Relaxed point defects in La2WO6 (I41/acd)

Each is one defect in a periodic cell, named by the atoms that it adds and removes. Nearby atoms may have rearranged, and its site needn't be the most stable one. Unless it was free, the lattice is the bulk crystal's, which may come from another functional.

Cd in place of one La atom (CdLa31O96W16, charge -1), loosely relaxed in r2SCAN:
144
Lattice="0 11.5832 0 11.5832 5.7916 0 -2.8958 2.8958 -16.1345" pbc="T T T"
O -1.439 5.764 -16.127
O 1.451 5.824 -16.123
O -1.431 8.648 -16.129
O 4.35 8.645 -16.127
O 1.456 8.724 -16.124
O 7.237 8.722 -16.128
O -1.455 11.548 -16.127
O 1.433 11.623 -16.13
O -1.451 14.449 -16.124
O 1.443 14.511 -16.131
O 4.347 17.342 -16.128
O 7.235 17.421 -16.128
Cd 5.794 13.035 -15.257
La 0.005 7.241 -14.885
La 5.791 7.24 -14.886
La 2.926 10.161 -14.889
La 8.659 10.171 -14.888
La -0.004 13.034 -14.89
La 2.926 15.893 -14.885
La 8.658 15.902 -14.892
O -0.986 3.366 -13.236
O 0.988 5.323 -13.235
O -1.93 6.283 -13.239
O 3.87 6.278 -13.246
O 1.896 8.225 -13.229
O 7.712 8.199 -13.246
O -0.984 9.166 -13.243
O 4.819 9.17 -13.245
O 0.982 11.115 -13.238
O 6.843 11.093 -13.19
O -1.896 12.046 -13.233
O 3.861 11.995 -13.192
O 1.913 13.998 -13.244
O 7.694 14.066 -13.207
O 4.739 14.963 -13.195
O 6.765 16.886 -13.246
W 0.006 4.339 -12.098
W 2.885 7.241 -12.099
W -0.004 10.14 -12.099
W 5.799 10.151 -12.096
W 2.908 13.025 -12.097
W 8.649 13.043 -12.1
W 5.789 15.896 -12.1
W 8.698 18.818 -12.099
O -1.912 2.439 -10.957
O -0.975 5.324 -10.959
O 1.914 6.245 -10.955
O -1.926 8.227 -10.968
O 3.866 8.228 -10.96
O 0.971 9.149 -10.954
O 6.766 9.132 -10.965
O -0.983 11.126 -10.953
O 1.909 12.049 -10.956
O 0.986 14.936 -10.956
O 4.825 16.913 -10.968
O 7.718 17.829 -10.961
O 4.836 11.125 -10.919
O 7.695 12.062 -10.919
O 3.882 13.994 -10.923
O 6.753 14.919 -10.922
La 2.905 4.333 -9.313
La -0.006 7.238 -9.313
La 5.791 7.238 -9.319
La 2.899 10.145 -9.312
La 8.678 10.14 -9.314
La 0.002 13.028 -9.309
La 5.789 13.028 -9.315
La 8.683 15.917 -9.313
O -1.414 2.895 -8.075
O 1.412 5.79 -8.076
O 4.308 5.791 -8.075
O 7.202 5.79 -8.077
O -1.413 8.683 -8.073
O 1.482 8.687 -8.074
O 4.378 8.686 -8.076
O 7.273 8.685 -8.074
O 1.411 11.583 -8.067
O 4.302 11.579 -8.055
O 7.203 11.577 -8.059
O 10.098 11.581 -8.073
O 1.483 14.478 -8.069
O 4.378 14.482 -8.055
O 7.278 14.479 -8.055
O 10.098 17.371 -8.071
La -0.001 4.342 -6.844
La 2.895 7.239 -6.847
La 8.687 7.238 -6.844
La -0.002 10.132 -6.842
La 5.789 10.132 -6.836
La 2.895 13.032 -6.834
La 8.685 13.027 -6.835
La 5.793 15.928 -6.837
O 0.98 2.434 -5.179
O 3.881 3.355 -5.17
O 1.924 5.33 -5.182
O 7.713 5.336 -5.18
O 4.807 6.248 -5.178
O 0.987 8.233 -5.179
O 6.763 8.221 -5.181
O 3.87 9.149 -5.18
O 9.664 9.144 -5.192
O 1.911 11.123 -5.173
O 7.712 11.121 -5.185
O 4.81 12.047 -5.177
O 10.618 12.049 -5.184
O 6.768 14.023 -5.175
O 9.664 14.939 -5.179
O 10.606 17.831 -5.182
W 0.001 1.444 -4.039
W 2.902 4.349 -4.034
W 0.009 7.243 -4.037
W 5.786 7.236 -4.036
W 2.89 10.133 -4.035
W 8.69 10.13 -4.044
W 5.786 13.037 -4.035
W 8.689 15.93 -4.038
O 1.914 3.368 -2.898
O 3.888 5.325 -2.891
O 0.997 6.262 -2.901
O 6.776 6.258 -2.899
O 4.799 8.217 -2.899
O 10.594 8.219 -2.91
O 1.906 9.156 -2.892
O 7.699 9.156 -2.907
O 3.879 11.113 -2.899
O 9.679 11.111 -2.913
O 0.986 12.056 -2.892
O 6.778 12.054 -2.908
O 4.804 14.01 -2.886
O 10.603 14.012 -2.901
O 7.701 14.954 -2.898
O 9.68 16.906 -2.899
La 0.004 4.348 -1.229
La 5.794 4.342 -1.211
La 2.898 7.239 -1.214
La 8.686 7.237 -1.223
La 0 10.141 -1.213
La 5.79 10.134 -1.226
La 2.897 13.032 -1.212
La 8.691 13.037 -1.229
O 10.185 11.658 -0.061
O 7.194 8.62 -0.05
O 10.156 8.701 -0.023
O 7.224 11.575 -0.024

Cd in place of one La atom (CdLa31O96W16, charge +1), loosely relaxed in r2SCAN:
144
Lattice="0 11.5832 0 11.5832 5.7916 0 -2.8958 2.8958 -16.1345" pbc="T T T"
O -1.695 5.773 -16.131
O 1.34 5.838 -16.13
O 1.451 8.731 -16.086
O 1.565 11.628 -16.122
O -1.448 14.452 -16.116
O 4.316 17.357 -16.122
O 5.842 11.693 -15.929
La -0.045 7.259 -14.867
La 5.786 7.253 -14.9
La 0.049 13.032 -14.9
La 2.865 15.932 -14.893
La 8.714 15.958 -14.897
La 8.733 10.035 -14.786
La 2.916 10.106 -14.827
Cd 5.814 13.552 -14.762
O -0.992 3.335 -13.272
O 7.737 8.149 -13.277
O 1.92 8.21 -13.275
O -0.984 9.185 -13.279
O 4.851 9.159 -13.294
O 1.872 14.045 -13.279
O 7.633 14.02 -13.282
O 6.808 16.886 -13.254
O 0.98 5.301 -13.229
O -1.939 6.283 -13.22
O 3.906 6.267 -13.244
O 6.928 11.031 -13.179
O 0.997 11.125 -13.243
O -1.855 12.021 -13.229
O 3.819 12.051 -13.21
O 4.789 14.972 -13.243
W 0.038 4.268 -12.107
W 2.915 7.251 -12.115
W 5.856 10.088 -12.11
W -0.007 10.15 -12.112
W 8.619 13.047 -12.113
W 2.854 13.057 -12.106
W 5.83 15.908 -12.103
W 8.724 18.787 -12.098
O -1.88 2.417 -10.975
O -0.922 5.257 -10.977
O 1.959 6.254 -10.97
O -1.937 8.241 -11.02
O 3.902 8.251 -10.996
O 0.978 9.138 -11.004
O 6.815 9.058 -10.98
O 4.902 11.09 -10.968
O 3.886 14.008 -10.977
O 1.035 14.875 -10.961
O 6.802 14.903 -10.969
O 4.869 16.903 -10.967
O 7.751 17.796 -10.963
O -0.97 11.116 -10.938
O 1.907 12.05 -10.949
O 7.725 12.054 -10.913
La 2.916 4.32 -9.313
La 0.013 7.227 -9.334
La 5.815 7.228 -9.311
La 2.913 10.139 -9.318
La 8.696 10.11 -9.309
La 0.016 13.011 -9.282
La 5.798 13.01 -9.316
La 8.705 15.91 -9.298
O 1.424 5.782 -8.093
O 4.323 5.778 -8.087
O 7.224 5.781 -8.059
O -1.393 8.669 -8.085
O 1.488 8.684 -8.092
O 4.392 8.68 -8.091
O 7.288 8.671 -8.055
O 4.315 11.572 -8.06
O 7.214 11.559 -8.071
O 10.116 11.569 -8.095
O 1.497 14.468 -8.051
O 4.384 14.464 -8.061
O 7.284 14.463 -8.074
O -1.409 2.881 -8.047
O 1.43 11.572 -8.042
O 10.117 17.356 -8.031
La 2.906 7.232 -6.865
La 8.701 13.007 -6.856
La 0.019 4.343 -6.845
La 8.699 7.221 -6.817
La 0.021 10.113 -6.828
La 5.805 10.12 -6.837
La 2.912 13.021 -6.815
La 5.801 15.913 -6.845
O 1.925 5.344 -5.171
O 7.72 5.262 -5.155
O 4.768 6.255 -5.199
O 0.992 8.225 -5.169
O 6.757 8.197 -5.163
O 3.932 9.094 -5.186
O 1.982 11.066 -5.153
O 7.799 11.051 -5.197
O 10.625 12.032 -5.171
O 4.874 12.082 -5.162
O 6.818 14.057 -5.179
O 9.682 14.868 -5.198
O 0.993 2.503 -5.132
O 3.89 3.362 -5.145
O 9.778 9.074 -5.079
O 10.608 17.902 -5.115
W 5.705 7.267 -4.053
W 8.657 15.803 -4.051
W -0.047 1.57 -4
W 2.901 4.365 -4.03
W -0.002 7.249 -4.038
W 2.947 10.077 -4.027
W 8.753 10.114 -4.011
W 5.822 13.086 -4.026
O 1.911 3.417 -2.853
O 3.882 5.359 -2.895
O 0.984 6.273 -2.882
O 6.682 6.266 -2.923
O 4.759 8.276 -2.883
O 1.912 9.149 -2.881
O 7.72 9.164 -2.898
O 3.887 11.112 -2.897
O 9.694 11.145 -2.873
O 0.943 12.124 -2.926
O 6.808 12.061 -2.931
O 4.804 14.011 -2.86
O 10.586 14.016 -2.897
O 7.649 14.873 -2.87
O 9.625 16.805 -2.916
O 10.579 8.262 -2.721
La 8.608 7.068 -1.426
La 0.033 4.488 -1.306
La 0.017 10.144 -1.256
La 5.801 10.23 -1.277
La 5.737 4.33 -1.225
La 2.955 7.269 -1.229
La 8.674 13.045 -1.229
La 2.832 13.053 -1.249
O 7.286 8.616 -0.097
O 7.233 5.742 -0.036
O 1.482 5.774 -0.033
O 10.158 5.94 -0.045
O 1.487 8.67 -0.009
O 4.32 11.644 -0.05
O 7.197 11.602 -0.014
O 10.216 11.634 -0.029
O 10.144 14.558 -0.01

Cd in place of one La atom (CdLa31O96W16, charge +3), loosely relaxed in r2SCAN:
144
Lattice="0 11.5832 0 11.5832 5.7916 0 -2.8958 2.8958 -16.1345" pbc="T T T"
O 1.466 5.797 -16.116
O 7.281 8.705 -16.112
O 1.482 14.49 -16.083
O -1.406 14.407 -16.049
Cd 5.95 13.22 -15.325
La -0.048 7.186 -14.913
La 5.812 7.216 -14.897
La 2.968 15.9 -14.86
La 8.713 15.922 -14.91
La 2.754 9.945 -14.815
La 8.697 10.124 -14.83
O 4.185 12.042 -14.806
La 0.053 12.973 -14.831
O 4.185 11.758 -13.377
O 1.066 5.344 -13.272
O 3.887 6.252 -13.273
O -1.054 9.08 -13.324
O 4.817 9.103 -13.319
O 6.867 11.026 -13.27
O -1.888 11.995 -13.313
O 7.75 14.045 -13.304
O 6.851 16.978 -13.297
O -0.926 3.406 -13.228
O -1.865 6.249 -13.225
O 1.845 8.149 -13.241
O 7.7 8.166 -13.151
O 0.932 10.989 -13.173
O 2.274 13.658 -13.24
O 4.853 15.05 -13.167
W 5.643 10.276 -12.252
W 0.02 4.43 -12.103
W 2.838 7.153 -12.115
W -0.147 10.054 -12.088
W 8.731 13.108 -12.145
W 5.86 16.033 -12.091
W 8.67 18.682 -12.107
W 3.15 12.829 -11.942
O 4.53 11.405 -11.177
O 0.986 14.946 -11.063
O 4.817 5.405 -10.96
O 9.588 8.14 -10.981
O 3.759 8.22 -11.019
O -1.872 8.328 -10.995
O -1.095 11.138 -10.992
O 7.718 12.165 -11.006
O 6.786 14.981 -10.963
O -0.98 5.35 -10.907
O 1.867 6.183 -10.939
O 0.87 9.132 -10.943
O 6.467 9.404 -10.94
O 1.92 12.07 -10.916
O 3.866 14.049 -10.876
O 7.622 17.756 -10.948
La 8.664 10.165 -9.351
La -0.025 13.05 -9.35
La 2.887 4.372 -9.298
La -0.027 7.225 -9.283
La 5.76 7.256 -9.323
La 2.861 10.11 -9.315
La 5.823 13.087 -9.306
La 8.667 15.929 -9.295
O -1.429 2.918 -8.097
O 1.456 2.909 -8.098
O 7.182 5.817 -8.06
O 1.482 8.682 -8.068
O 4.351 8.695 -8.059
O 7.254 8.708 -8.098
O 1.397 11.581 -8.11
O 4.312 11.589 -8.138
O 7.205 11.603 -8.08
O 4.387 14.51 -8.066
O 10.096 17.395 -8.085
O 1.398 5.798 -8.015
O 4.298 5.814 -8.038
O -1.437 8.671 -8.048
O 10.068 11.57 -8.035
O 7.263 14.492 -8.024
La 8.687 7.264 -6.857
La 5.774 10.166 -6.855
La 2.885 13.035 -6.882
La -0.022 4.333 -6.803
La 2.891 7.259 -6.788
La -0.01 10.139 -6.846
La 8.674 13.019 -6.78
La 5.792 15.956 -6.799
O 0.993 2.377 -5.181
O 1.991 5.257 -5.158
O 7.783 5.387 -5.163
O 1.008 8.256 -5.206
O 7.629 11.069 -5.162
O 1.838 11.188 -5.201
O 4.68 12.038 -5.182
O 6.692 13.992 -5.172
O 3.93 14.87 -5.2
O 9.682 14.939 -5.184
O 10.617 17.744 -5.154
O 5.012 6.448 -5.149
O 6.958 8.431 -5.076
O 9.613 9.085 -5.146
O 3.841 9.26 -5.133
O 10.636 12.067 -5.147
W 8.481 9.943 -4.054
W 5.646 13.067 -4.057
W 0.088 1.321 -4.046
W 2.939 4.247 -4.028
W 0.028 7.285 -4.05
W 5.954 7.369 -3.955
W 2.847 10.242 -4.029
W 8.767 15.977 -4.043
O 9.478 10.94 -2.968
O 1.91 3.313 -2.875
O 3.911 5.29 -2.948
O 0.986 6.271 -2.917
O 6.841 6.257 -2.856
O 10.682 8.081 -2.908
O 4.835 8.236 -2.86
O 1.921 9.174 -2.92
O 1.095 11.953 -2.867
O 6.64 12.1 -2.92
O 10.602 14.031 -2.898
O 4.716 14.08 -2.874
O 7.735 15.006 -2.946
O 3.875 11.159 -2.839
O 9.751 16.912 -2.831
O 7.573 9.01 -2.689
La 0.023 4.292 -1.352
La 8.679 13.095 -1.372
La 5.78 4.318 -1.261
La 8.795 7.103 -1.31
La 2.903 7.209 -1.295
La 5.667 10.216 -1.3
La 0.079 10.111 -1.214
La 2.891 13.018 -1.189
O 10.19 11.657 -0.157
O 1.427 5.723 -0.092
O 10.022 8.713 -0.064
O 7.28 11.533 -0.128
O 1.38 2.834 -0.015
O 4.304 5.771 -0.019
O 7.23 5.869 -0.015
O 1.539 8.625 -0.001
O 4.469 8.665 -0.003
O 7.257 14.447 -0.038
O 10.154 14.495 -0.045

Cd in place of one La atom (CdLa31O96W16, atomic moments summing to 0.9 μB), loosely relaxed in r2SCAN:
144
Lattice="0 11.5832 0 11.5832 5.7916 0 -2.8958 2.8958 -16.1345" pbc="T T T"
O 1.444 5.82 -16.099
O -1.46 8.646 -16.131
O 1.446 8.728 -16.094
O -1.448 11.541 -16.095
O 1.46 11.622 -16.133
O -1.446 14.447 -16.103
Cd 5.793 13.029 -15.523
La -0.001 7.235 -14.865
La 5.79 7.239 -14.891
La 8.679 10.143 -14.851
La -0.002 13.032 -14.867
La 2.912 10.142 -14.843
La 2.9 15.915 -14.846
La 8.672 15.918 -14.842
O -1.867 6.248 -13.268
O 3.904 6.284 -13.273
O 7.671 8.201 -13.272
O 4.797 9.114 -13.28
O 1.865 14.017 -13.269
O 6.785 16.948 -13.284
O -1.007 3.372 -13.238
O 0.998 5.313 -13.235
O 1.938 8.228 -13.219
O -0.956 9.142 -13.242
O 6.856 10.992 -13.152
O 0.96 11.126 -13.245
O -1.942 12.048 -13.224
O 3.767 11.969 -13.152
O 4.724 15.075 -13.15
O 7.819 14.089 -13.149
W -0.006 4.344 -12.106
W 2.956 7.265 -12.096
W 5.812 10.035 -12.091
W 0.004 10.134 -12.085
W 2.807 13.011 -12.092
W 8.776 13.046 -12.089
W 5.771 16.03 -12.091
W 8.626 18.803 -12.098
O -1.96 2.402 -10.968
O -0.975 5.338 -10.961
O 4.781 5.452 -10.955
O 1.957 6.288 -10.969
O 3.921 8.28 -10.958
O 6.803 9.035 -10.952
O 1.005 9.165 -10.95
O -1.003 11.104 -10.957
O 0.967 14.933 -10.967
O 7.661 17.786 -10.963
O -1.818 8.24 -10.941
O 4.903 11.063 -10.935
O 1.818 12.025 -10.943
O 7.765 12.114 -10.933
O 3.815 13.946 -10.938
O 6.678 15 -10.935
La 5.793 13.028 -9.366
La 2.905 4.346 -9.321
La 0.011 7.245 -9.309
La 5.79 7.247 -9.288
La 2.902 10.142 -9.314
La 8.678 10.137 -9.309
La -0.01 13.023 -9.315
La 8.684 15.92 -9.32
O -1.419 2.899 -8.071
O 1.421 5.787 -8.069
O 4.305 5.787 -8.06
O 7.212 5.792 -8.066
O -1.411 8.683 -8.067
O 1.488 8.688 -8.071
O 1.411 11.586 -8.073
O 4.31 11.588 -8.079
O 7.201 11.58 -8.079
O 10.105 11.577 -8.07
O 1.479 14.483 -8.08
O 4.38 14.483 -8.098
O 7.279 14.47 -8.088
O 10.095 17.374 -8.075
O 4.374 8.693 -8.046
O 7.274 8.699 -8.042
La 2.9 13.037 -6.857
La 8.684 13.026 -6.851
La 5.796 15.913 -6.856
La 0.004 4.338 -6.843
La 2.896 7.237 -6.831
La 8.687 7.24 -6.832
La -0.001 10.137 -6.846
La 5.786 10.154 -6.832
O 0.991 2.41 -5.175
O 1.955 5.312 -5.16
O 7.712 5.334 -5.177
O 4.803 6.23 -5.172
O 0.985 8.242 -5.17
O 6.749 8.215 -5.159
O 9.667 9.148 -5.165
O 3.839 9.164 -5.156
O 1.878 11.137 -5.183
O 7.713 11.124 -5.166
O 10.624 12.049 -5.171
O 4.801 12.073 -5.171
O 6.773 14.04 -5.181
O 3.919 14.925 -5.187
O 9.659 14.933 -5.18
O 10.605 17.814 -5.176
W 0.028 1.407 -4.041
W 2.952 4.336 -4.034
W 5.781 7.215 -4.028
W 0.003 7.255 -4.031
W 2.844 10.142 -4.031
W 8.691 10.138 -4.029
W 5.766 13.079 -4.041
W 8.685 15.922 -4.043
O 1.942 3.371 -2.903
O 3.908 5.334 -2.877
O 6.787 6.246 -2.892
O 0.986 6.273 -2.891
O 4.803 8.202 -2.887
O 10.634 8.184 -2.902
O 1.884 9.146 -2.876
O 7.707 9.164 -2.882
O 3.854 11.108 -2.899
O 9.677 11.116 -2.885
O 1.013 12.018 -2.882
O 6.741 12.09 -2.903
O 4.779 14.05 -2.883
O 10.583 14.019 -2.895
O 7.691 14.952 -2.895
O 9.678 16.893 -2.896
La 0.064 4.342 -1.275
La 8.689 7.178 -1.278
La 5.727 10.134 -1.275
La 8.682 13.09 -1.273
La 5.769 4.344 -1.214
La 2.896 7.238 -1.21
La 0.019 10.131 -1.218
La 2.897 13.029 -1.221
O 1.432 2.862 -0.014
O 7.239 5.771 -0.016
O 10.138 5.836 -0.013
O 7.242 8.661 -0.015
O 10.137 8.712 -0.036
O 4.359 11.615 -0.013
O 7.237 11.554 -0.029
O 10.133 11.607 -0.013
O 7.233 14.432 -0.009
O 10.134 14.497 -0.017

Cd in place of one La atom (CdLa31O96W16, charge +2, atomic moments summing to 0.9 μB), loosely relaxed in r2SCAN:
144
Lattice="0 11.5832 0 11.5832 5.7916 0 -2.8958 2.8958 -16.1345" pbc="T T T"
O 1.33 5.829 -16.116
O -1.416 8.667 -16.121
O -1.398 11.555 -16.13
O 1.647 11.623 -16.106
O 4.301 14.432 -16.105
O 7.3 14.472 -16.11
O 4.324 17.35 -16.1
O 1.447 8.721 -16.036
O 5.923 11.702 -15.912
La 5.792 7.252 -14.904
La 0.049 13.034 -14.908
La 2.855 15.935 -14.881
La 8.724 15.952 -14.864
La -0.052 7.234 -14.83
La 8.757 10.012 -14.817
La 2.865 10.074 -14.774
Cd 5.798 13.616 -14.635
O -0.98 3.315 -13.289
O -1.944 6.244 -13.258
O 3.925 6.288 -13.268
O 7.743 8.161 -13.301
O 4.876 9.217 -13.289
O 0.995 11.139 -13.284
O 6.908 11.118 -13.288
O 3.831 12.114 -13.279
O 1.851 14.064 -13.27
O 6.809 16.933 -13.293
O 0.987 5.292 -13.229
O 1.929 8.207 -13.248
O -0.984 9.192 -13.22
O -1.854 12.016 -13.235
O 7.634 14.015 -13.241
O 4.763 15.056 -13.183
W 0.038 4.251 -12.115
W 2.93 7.236 -12.102
W -0.004 10.197 -12.102
W 5.879 10.178 -12.138
W 2.834 13.049 -12.123
W 8.596 12.97 -12.128
W 5.813 16.024 -12.087
W 8.708 18.782 -12.115
O -1.908 2.406 -10.984
O -0.94 5.245 -11.004
O 4.823 5.425 -10.961
O 1.95 6.248 -10.973
O 3.886 8.264 -10.993
O 6.815 9.127 -11.017
O 0.958 9.173 -10.996
O 4.871 11.139 -11.009
O 1.881 12.014 -10.989
O 7.653 11.979 -10.951
O 9.585 13.943 -11.004
O 3.836 13.987 -10.973
O 6.739 14.989 -10.958
O 7.703 17.801 -10.993
O -0.994 11.14 -10.93
O 1.015 14.864 -10.949
La 2.905 4.329 -9.321
La 0.009 7.232 -9.35
La 5.805 7.267 -9.313
La 8.695 10.11 -9.309
La 2.914 10.159 -9.3
La 0.022 13.009 -9.267
La 5.791 13.018 -9.312
La 8.7 15.918 -9.304
O -1.411 2.877 -8.052
O 1.42 5.786 -8.111
O 4.322 5.797 -8.105
O 7.225 5.799 -8.087
O -1.392 8.673 -8.095
O 1.483 8.696 -8.103
O 4.396 8.71 -8.089
O 7.217 11.567 -8.067
O 10.12 11.568 -8.117
O 1.508 14.47 -8.051
O 4.379 14.477 -8.065
O 7.283 14.465 -8.101
O 7.287 8.687 -8.044
O 1.438 11.584 -8.021
O 4.326 11.59 -8.03
O 10.12 17.354 -8.013
La 0.024 4.342 -6.861
La 2.902 7.24 -6.889
La 8.713 13.005 -6.885
La 5.794 15.937 -6.881
La 8.696 7.218 -6.82
La 0.022 10.112 -6.822
La 5.822 10.137 -6.821
La 2.924 13.048 -6.792
O 0.987 2.482 -5.183
O 7.684 5.28 -5.207
O 1.89 5.398 -5.182
O -0.907 6.215 -5.169
O 4.72 6.258 -5.199
O 1.041 8.233 -5.159
O 3.978 9.05 -5.187
O 7.867 10.993 -5.153
O 7.022 14.236 -5.183
O 9.663 14.862 -5.226
O 3.884 3.443 -5.12
O 6.749 8.189 -5.141
O 2.03 11.03 -5.147
O 5.114 12.315 -5.132
O 9.838 9.009 -5.04
O 10.57 17.89 -5.029
W 8.449 15.634 -4.172
W 5.653 7.28 -4.06
W -0.07 1.62 -4.008
W 2.875 4.433 -4.025
W 0.084 7.191 -4.043
W 2.955 10.006 -4.026
W 8.797 10.046 -3.966
W 6.009 13.253 -3.915
O 6.62 6.244 -2.951
O 3.905 11.085 -2.963
O 1.897 3.417 -2.896
O 3.87 5.382 -2.856
O 1.062 6.227 -2.852
O 4.734 8.292 -2.859
O 6.841 12.049 -2.879
O 0.904 12.148 -2.943
O 10.633 13.921 -2.923
O 7.443 14.695 -2.86
O 9.387 16.547 -2.926
O 1.913 9.12 -2.842
O 7.736 9.12 -2.842
O 9.715 11.109 -2.848
O 4.802 14.009 -2.824
O 10.552 8.267 -2.67
La 8.636 6.922 -1.57
La 0.058 4.484 -1.291
La 0.028 10.095 -1.296
La 5.756 10.251 -1.3
La 2.824 13.052 -1.286
La 5.718 4.317 -1.204
La 2.959 7.254 -1.207
La 8.682 13.018 -1.2
O 7.226 5.793 -0.053
O 10.143 5.933 -0.107
O 7.524 8.594 -0.082
O 4.317 11.641 -0.087
O 1.217 2.859 -0.011
O 1.446 11.532 -0.019
O 10.155 14.538 -0.023
